Relaxed structures: C2/c MgGeO3(110) on R-3m NaYS2(10-11)

3 cells of MgGeO3(110) on 4 of NaYS2(10-11), with [1-1-2] along [2-31-1]; the film is strained by +4.6% and +1.0% in the plane and −1.3% along its normal. The learned potential PET-MAD placed the film on the substrate, for up to three pairs of terminations. DFT then relaxed up to 6 Å on each side of the interface, with the rest of the substrate held and the rest of the film rigid, and the same atoms of each slab alone.

The interface (36 Ge, 36 Mg, 24 Na, 108 O, 48 S and 24 Y atoms), relaxed in r2SCAN+rVV10:
276
Lattice="-5.9381 -6.6544 0 9.8968 -6.6544 0 0 0 53.76" pbc="T T F"
Na 5.903 -9.903 7.143
Na 3.924 -3.248 7.143
S 3.994 -8.098 7.621
S 2.015 -1.443 7.621
S -0.034 -8.174 7.66
S 7.884 -8.174 7.66
Y 1.956 -6.791 8.644
Y -0.023 -0.136 8.644
Y -1.956 -6.692 8.692
Y 5.961 -6.692 8.692
S 2.008 -11.612 9.417
S 0.028 -4.957 9.417
S -3.986 -4.915 9.365
S 3.932 -4.915 9.365
Na 0.032 -9.644 10.178
Na 3.93 -9.632 10.164
Na -1.948 -2.989 10.178
Na 1.951 -2.978 10.164
S -1.99 -7.689 11.135
S 1.99 -7.699 11.128
S 5.927 -7.689 11.135
S 0.011 -1.044 11.128
Y -3.962 -5.951 11.941
Y 0.005 -5.961 11.937
Y 3.956 -5.951 11.941
Y 7.923 -5.961 11.937
S 3.959 -10.942 12.808
S -1.979 -4.288 12.808
S 1.979 -4.288 12.808
S 5.938 -4.288 12.808
Na -1.979 -9.009 13.631
Na 1.979 -9.009 13.631
Na 5.938 -9.009 13.631
Na 0 -2.355 13.631
S -3.959 -7.077 14.454
S 0 -7.077 14.454
S 3.959 -7.077 14.454
S 7.917 -7.077 14.454
Y 3.959 -12.042 15.32
Y -1.979 -5.388 15.32
Y 1.979 -5.388 15.32
Y 5.938 -5.388 15.32
S 1.979 -10.353 16.186
S 5.938 -10.353 16.186
S 0 -3.699 16.186
S 3.959 -3.699 16.186
Na 0 -8.421 17.009
Na 3.959 -8.421 17.009
Na 7.917 -8.421 17.009
Na 1.979 -1.766 17.009
S 3.959 -13.143 17.832
S -1.979 -6.488 17.832
S 1.979 -6.488 17.832
S 5.938 -6.488 17.832
Y 1.979 -11.453 18.698
Y -3.959 -4.799 18.698
Y 0 -4.799 18.698
Y 3.959 -4.799 18.698
S 0 -9.764 19.563
S 3.959 -9.764 19.563
S -1.979 -3.11 19.563
S 1.979 -3.11 19.563
Na -1.979 -7.832 20.386
Na 1.979 -7.832 20.386
Na 5.938 -7.832 20.386
Na 0 -1.177 20.386
S -3.959 -5.899 21.209
S 0 -5.899 21.209
S 3.959 -5.899 21.209
S 7.917 -5.899 21.209
Y 5.916 -4.187 22.034
Y 3.962 -10.873 22.08
Y -1.987 -4.208 22.078
Y 1.992 -4.226 22.126
S 1.999 -9.097 22.878
S -1.974 -9.239 23
S 5.929 -9.192 23.017
S -0.025 -2.603 22.981
Na -4.039 -7.307 23.726
Na -0.049 -7.21 23.677
Na 8.033 -7.306 23.798
Na 4.007 -7.197 23.753
S 6.077 -5.19 24.515
S 3.822 -11.859 24.637
S -2.083 -5.357 24.6
S 2.039 -5.401 24.6
Y 1.982 -9.955 25.331
Y 5.857 -10.344 25.524
Y 0.008 -3.828 25.525
Y 4.018 -3.753 25.604
S -0.152 -8.449 26.099
S 1.951 -2.12 26.072
Na 6.265 -6.829 26.429
S 7.964 -8.809 26.502
S 3.997 -8.462 26.454
Na -2.515 -6.706 26.861
O 5.303 -11.085 27.699
O 0.26 -4.356 27.75
O 5.293 -4.373 27.752
Mg 0.949 -2.446 28.316
Mg 0.151 -9.136 28.384
Mg 5.469 -9.11 28.415
O -4.2 -7.141 28.596
O 6.188 -7.081 28.619
O 0.94 -7.145 28.658
Ge -5.004 -5.634 28.878
Ge 0.188 -5.629 28.917
O 1.93 -9.74 29.023
Ge 5.36 -5.598 28.977
O 2.615 -3.061 29.193
O 3.104 -12.431 29.279
O 7.121 -9.647 29.342
O -1.609 -5.822 29.343
Mg 2.659 -7.857 29.416
Mg 7.95 -7.857 29.397
O 3.633 -5.869 29.494
Mg -2.645 -7.899 29.686
O 4.393 -8.726 30.049
O -0.154 -2.014 29.981
Ge 2.148 -11.077 30.097
O -0.855 -8.728 30.064
Ge -2.509 -4.44 30.195
Ge 2.747 -4.439 30.212
O -4.214 -5.077 30.427
O 1.026 -5.005 30.421
O 6.351 -4.986 30.381
O 1.65 -7.831 31.323
O 6.908 -7.763 31.325
O -3.671 -7.803 31.39
Ge 5.226 -8.407 31.523
Ge 0.56 -1.755 31.528
O 2.883 -10.828 31.627
Ge -0.051 -8.403 31.553
O -1.706 -4.204 31.688
O 3.561 -4.147 31.692
O -1.019 -6.984 32.169
O 4.291 -6.985 32.187
O 9.533 -6.981 32.166
Mg 4.633 -11.652 32.29
Mg 0.026 -5.009 32.312
Mg 5.309 -4.994 32.313
O 0.12 -9.682 32.729
O 5.4 -9.688 32.703
Ge 2.577 -7.214 32.746
O 0.758 -3.033 32.706
Ge -2.725 -7.19 32.794
Ge 7.826 -7.199 32.763
O 1.774 -5.748 33.15
O -3.523 -5.726 33.191
O 7.044 -5.727 33.182
Mg 1.964 -10.559 33.457
Mg -2.655 -3.904 33.457
Mg 2.623 -3.904 33.457
O -2.553 -8.532 33.891
O 2.726 -8.532 33.891
O 8.004 -8.532 33.891
O 3.792 -11.366 34.186
O -0.826 -4.712 34.186
O 4.452 -4.712 34.186
Mg -0.724 -9.344 34.619
Mg 4.554 -9.344 34.619
Mg -0.064 -2.689 34.619
O 0.116 -7.469 34.948
O 5.394 -7.469 34.948
O 0.776 -0.814 34.948
O 1.099 -10.223 35.334
O 6.377 -10.223 35.334
O 1.759 -3.569 35.334
Ge 3.928 -12.659 35.355
Ge -0.69 -6.005 35.355
Ge 4.588 -6.005 35.355
Mg -3.407 -8.238 35.751
Mg 1.872 -8.238 35.751
Mg 7.15 -8.238 35.751
O -2.419 -6.234 35.894
O 2.859 -6.234 35.894
O 8.137 -6.234 35.894
O -1.668 -9.152 36.396
O 3.61 -9.152 36.396
O -1.008 -2.498 36.396
Ge 1.263 -11.47 36.55
Ge -3.356 -4.816 36.55
Ge 1.923 -4.816 36.55
O 4.826 -12.042 36.805
O 0.208 -5.388 36.805
O 5.486 -5.388 36.805
O 0.819 -8.251 37.636
O 6.097 -8.251 37.636
O 1.479 -1.596 37.636
Ge -0.896 -8.823 37.89
Ge 4.382 -8.823 37.89
Ge -0.236 -2.168 37.89
O 2.033 -11.142 38.046
O -2.586 -4.487 38.046
O 2.693 -4.487 38.046
O -1.833 -7.405 38.547
O 3.445 -7.405 38.547
O 8.723 -7.405 38.547
Mg 3.771 -12.054 38.691
Mg -0.847 -5.4 38.691
Mg 4.431 -5.4 38.691
O -0.733 -10.067 39.109
O 4.545 -10.067 39.109
Ge -3.563 -7.632 39.086
Ge 1.716 -7.632 39.086
Ge 6.994 -7.632 39.086
O -0.074 -3.413 39.109
O -4.371 -6.17 39.495
O 0.908 -6.17 39.495
O 6.186 -6.17 39.495
Mg 1.088 -10.949 39.822
Mg -3.531 -4.294 39.822
Mg 1.748 -4.294 39.822
O 1.85 -8.922 40.257
O 7.128 -8.922 40.257
O 2.509 -2.268 40.257
O 2.917 -11.756 40.552
O -1.702 -5.102 40.552
O 3.576 -5.102 40.552
Mg 3.679 -9.733 40.985
Mg -0.94 -3.079 40.985
Mg 4.338 -3.079 40.985
O -0.76 -7.859 41.314
O 4.518 -7.859 41.314
O -0.1 -1.204 41.314
O 0.24 -10.58 41.72
O 5.518 -10.58 41.72
Ge -1.563 -6.409 41.695
Ge 3.715 -6.409 41.695
Ge 8.994 -6.409 41.695
O 0.9 -3.925 41.72
Mg 0.979 -8.611 42.175
Mg 6.258 -8.611 42.175
O -3.277 -6.634 42.247
O 2.001 -6.634 42.247
O 7.279 -6.634 42.247
Mg 1.639 -1.957 42.175
O 2.729 -9.435 42.795
O -1.89 -2.78 42.795
O 3.388 -2.78 42.795
Ge -4.2 -5.211 42.888
Ge 1.078 -5.211 42.888
Ge 6.357 -5.211 42.888
O 3.992 -12.44 43.105
O -0.627 -5.785 43.105
O 4.652 -5.785 43.105
O -0.115 -8.485 44.09
O 5.164 -8.485 44.09
O 0.545 -1.83 44.09
Ge -1.808 -9.152 44.325
Ge 3.471 -9.152 44.325
Ge -1.148 -2.498 44.325
O -3.403 -4.915 44.378
O 1.875 -4.915 44.378
O 7.154 -4.915 44.378
Mg 3.005 -12.459 44.893
Mg -1.613 -5.805 44.893
Mg 3.665 -5.805 44.893
O -2.7 -7.728 45.062
O 2.578 -7.728 45.062
O 7.857 -7.728 45.062
O 3.637 -10.576 45.296
O -0.982 -3.921 45.296
O 4.296 -3.921 45.296
Ge 0.812 -7.957 45.615
Ge 6.09 -7.957 45.615
Ge 1.472 -1.303 45.615
Mg 5.405 -11.048 45.942
Mg 0.786 -4.394 45.942
Mg 6.065 -4.394 45.942
O -5.165 -6.388 45.972
O 0.114 -6.388 45.972
O 5.392 -6.389 45.972
O 0.748 -9.331 46.609
O 6.026 -9.331 46.609
O 1.407 -2.677 46.609

The slab of R-3m NaYS2(10-11) alone (24 Na, 48 S and 24 Y atoms), relaxed in r2SCAN+rVV10:
96
Lattice="-5.9381 -6.6544 0 9.8968 -6.6544 0 0 0 33.6" pbc="T T F"
Na 5.903 -9.903 6.931
Na 3.924 -3.248 6.931
S -0.034 -8.174 7.447
S 7.884 -8.174 7.447
S 3.994 -8.098 7.409
S 2.015 -1.443 7.409
Y 1.956 -6.791 8.432
Y -0.023 -0.136 8.432
Y -1.956 -6.692 8.479
Y 5.961 -6.692 8.479
S 2.008 -11.612 9.205
S 0.028 -4.957 9.205
S -3.986 -4.915 9.153
S 3.932 -4.915 9.153
Na 0.032 -9.644 9.966
Na 3.93 -9.632 9.951
Na -1.948 -2.989 9.966
Na 1.951 -2.978 9.951
S -1.99 -7.689 10.922
S 1.99 -7.699 10.916
S 5.927 -7.689 10.922
S 0.011 -1.044 10.916
Y -3.962 -5.951 11.728
Y 0.005 -5.961 11.725
Y 3.956 -5.951 11.728
Y 7.923 -5.961 11.725
S 3.959 -10.942 12.596
S -1.979 -4.288 12.596
S 1.979 -4.288 12.596
S 5.938 -4.288 12.596
Na -1.979 -9.009 13.419
Na 1.979 -9.009 13.419
Na 5.938 -9.009 13.419
Na 0 -2.355 13.419
S -3.959 -7.077 14.242
S 0 -7.077 14.242
S 3.959 -7.077 14.242
S 7.917 -7.077 14.242
Y 3.959 -12.042 15.107
Y -1.979 -5.388 15.107
Y 1.979 -5.388 15.107
Y 5.938 -5.388 15.107
S 1.979 -10.353 15.973
S 5.938 -10.353 15.973
S 0 -3.699 15.973
S 3.959 -3.699 15.973
Na 0 -8.421 16.796
Na 3.959 -8.421 16.796
Na 7.917 -8.421 16.796
Na 1.979 -1.766 16.796
S 3.959 -13.143 17.619
S -1.979 -6.488 17.619
S 1.979 -6.488 17.619
S 5.938 -6.488 17.619
Y 1.979 -11.453 18.485
Y -3.959 -4.799 18.485
Y 0 -4.799 18.485
Y 3.959 -4.799 18.485
S 0 -9.764 19.351
S 3.959 -9.764 19.351
S -1.979 -3.11 19.351
S 1.979 -3.11 19.351
Na -1.979 -7.832 20.174
Na 1.979 -7.832 20.174
Na 5.938 -7.832 20.174
Na 0 -1.177 20.174
S -3.959 -5.899 20.997
S 0 -5.899 20.997
S 3.959 -5.899 20.997
S 7.917 -5.899 20.997
Y 3.956 -10.879 21.868
Y -1.975 -4.236 21.866
Y 1.976 -4.224 21.867
Y 5.943 -4.236 21.865
S -1.968 -9.152 22.668
S 5.948 -9.152 22.668
S 1.968 -9.141 22.675
S -0.011 -2.486 22.674
Na -3.992 -7.185 23.637
Na 3.925 -7.185 23.638
Na 0.033 -7.199 23.654
Na 7.952 -7.199 23.654
S 3.933 -11.876 24.392
S -1.954 -5.27 24.446
S 5.963 -5.269 24.447
S 1.952 -5.223 24.391
Y 5.916 -10.138 25.113
Y 3.937 -3.486 25.113
Y 2.002 -10.041 25.16
Y 0.024 -3.389 25.159
S 3.993 -8.657 26.14
S 2.014 -2.005 26.14
S -0.033 -8.73 26.182
S 7.885 -8.73 26.18
Na -1.952 -6.934 26.664
Na 5.969 -6.936 26.669

The strained slab of C2/c MgGeO3(110) alone (36 Ge, 36 Mg and 108 O atoms), relaxed in r2SCAN+rVV10:
180
Lattice="-5.9381 -6.6544 0 9.8968 -6.6544 0 0 0 32" pbc="T T F"
O 4.842 -10.91 6.616
O 0.223 -4.256 6.616
O 5.502 -4.256 6.616
Mg 0.191 -9.194 7.277
Mg 5.47 -9.194 7.277
O -4.408 -7.194 7.253
O 0.871 -7.194 7.253
O 6.149 -7.194 7.253
Mg 0.851 -2.539 7.277
Ge 4.788 -12.284 7.613
Ge 0.169 -5.63 7.613
Ge 5.448 -5.63 7.613
O 1.958 -9.665 7.936
O -2.66 -3.01 7.936
O 2.618 -3.01 7.936
O 3.019 -12.517 8.155
O -1.599 -5.863 8.155
O 3.679 -5.863 8.155
Mg -2.69 -7.783 8.344
Mg 2.588 -7.783 8.344
Mg 7.866 -7.783 8.344
O -0.894 -8.667 8.845
O 4.384 -8.667 8.845
O -0.235 -2.013 8.845
Ge 2.132 -11.095 8.898
Ge -2.487 -4.441 8.898
Ge 2.791 -4.441 8.898
O -4.179 -5.108 9.139
O 1.099 -5.109 9.139
O 6.378 -5.109 9.139
O -3.682 -7.784 10.133
O 1.596 -7.784 10.133
O 6.875 -7.784 10.133
Ge -0.104 -8.379 10.344
Ge 5.174 -8.379 10.344
Ge 0.556 -1.724 10.344
O 2.883 -10.822 10.421
O -1.736 -4.167 10.421
O 3.542 -4.167 10.421
O -1.034 -6.957 10.978
O 4.244 -6.957 10.978
O 9.522 -6.957 10.978
Mg 4.628 -11.644 11.051
Mg 0.01 -4.99 11.051
Mg 5.288 -4.99 11.051
O 0.095 -9.681 11.487
O 5.373 -9.681 11.487
O 0.755 -3.026 11.487
Ge -2.745 -7.181 11.557
Ge 2.534 -7.181 11.557
Ge 7.812 -7.181 11.557
O -3.543 -5.718 11.956
O 1.735 -5.718 11.956
O 7.013 -5.718 11.956
Mg 1.949 -10.555 12.222
Mg -2.669 -3.901 12.222
Mg 2.609 -3.901 12.222
O -2.567 -8.528 12.657
O 2.711 -8.528 12.657
O 7.989 -8.528 12.657
O 3.778 -11.362 12.952
O -0.841 -4.708 12.952
O 4.438 -4.708 12.952
Mg -0.738 -9.34 13.385
Mg 4.54 -9.34 13.385
Mg -0.079 -2.686 13.385
O 0.101 -7.465 13.714
O 5.38 -7.465 13.714
O 0.761 -0.81 13.714
Ge 3.914 -12.655 14.121
O 1.084 -10.22 14.1
O 6.363 -10.22 14.1
Ge -0.705 -6.001 14.121
Ge 4.574 -6.001 14.121
O 1.744 -3.565 14.1
Mg -3.421 -8.234 14.517
Mg 1.857 -8.234 14.517
Mg 7.135 -8.234 14.517
O -2.434 -6.23 14.66
O 2.844 -6.23 14.66
O 8.123 -6.23 14.66
O -1.682 -9.149 15.162
O 3.596 -9.149 15.162
O -1.023 -2.494 15.162
Ge 1.248 -11.466 15.316
Ge -3.37 -4.812 15.316
Ge 1.908 -4.812 15.316
O 4.812 -12.039 15.571
O 0.193 -5.384 15.571
O 5.472 -5.384 15.571
O 0.805 -8.247 16.401
O 6.083 -8.247 16.401
O 1.464 -1.593 16.401
Ge -0.911 -8.819 16.656
Ge 4.368 -8.819 16.656
Ge -0.251 -2.164 16.656
O 2.019 -11.138 16.812
O -2.6 -4.484 16.812
O 2.678 -4.484 16.812
O -1.848 -7.401 17.313
O 3.431 -7.401 17.313
O 8.709 -7.401 17.313
Mg 3.757 -12.05 17.457
Mg -0.862 -5.396 17.457
Mg 4.417 -5.396 17.457
O -0.748 -10.063 17.874
O 4.53 -10.063 17.874
Ge -3.577 -7.628 17.851
Ge 1.701 -7.628 17.851
Ge 6.979 -7.628 17.851
O -0.088 -3.409 17.874
O -4.385 -6.166 18.261
O 0.893 -6.166 18.261
O 6.171 -6.166 18.261
Mg 1.073 -10.945 18.588
Mg -3.545 -4.291 18.588
Mg 1.733 -4.291 18.588
O 1.835 -8.918 19.023
O 7.113 -8.918 19.023
O 2.495 -2.264 19.023
O 2.902 -11.752 19.317
O -1.716 -5.098 19.317
O 3.562 -5.098 19.317
Mg 3.664 -9.73 19.751
Mg -0.955 -3.075 19.751
Mg 4.324 -3.075 19.751
O -0.774 -7.855 20.079
O 4.504 -7.855 20.079
O -0.115 -1.2 20.079
O 0.226 -10.576 20.486
O 5.504 -10.576 20.486
Ge -1.578 -6.405 20.46
Ge 3.701 -6.405 20.46
Ge 8.979 -6.405 20.46
O 0.885 -3.922 20.486
Mg 0.965 -8.608 20.941
Mg 6.243 -8.608 20.941
Mg 1.625 -1.953 20.941
O -3.292 -6.63 21.013
O 1.987 -6.63 21.013
O 7.265 -6.63 21.013
O 2.714 -9.431 21.561
O -1.904 -2.777 21.561
O 3.374 -2.777 21.561
Ge -4.214 -5.207 21.653
Ge 1.064 -5.207 21.653
Ge 6.342 -5.207 21.653
O 3.977 -12.436 21.87
O -0.641 -5.781 21.87
O 4.637 -5.782 21.87
O -0.129 -8.481 22.855
O 5.149 -8.481 22.855
O 0.53 -1.827 22.855
Ge -1.822 -9.148 23.091
Ge 3.456 -9.148 23.091
O -3.417 -4.911 23.144
O 1.861 -4.911 23.144
O 7.139 -4.911 23.144
Ge -1.162 -2.494 23.091
Mg 2.991 -12.456 23.659
Mg -1.628 -5.801 23.659
Mg 3.651 -5.801 23.659
O -2.714 -7.724 23.828
O 2.564 -7.724 23.828
O 7.842 -7.724 23.828
O 3.622 -10.572 24.061
O -0.996 -3.918 24.061
O 4.282 -3.918 24.061
Ge 0.797 -7.954 24.381
Ge 6.076 -7.954 24.381
Ge 1.457 -1.299 24.381
Mg 5.391 -11.045 24.708
O -5.179 -6.385 24.737
O 0.099 -6.385 24.737
O 5.377 -6.385 24.737
Mg 0.772 -4.39 24.708
Mg 6.05 -4.39 24.708
O 0.733 -9.328 25.375
O 6.011 -9.328 25.375
O 1.393 -2.673 25.375
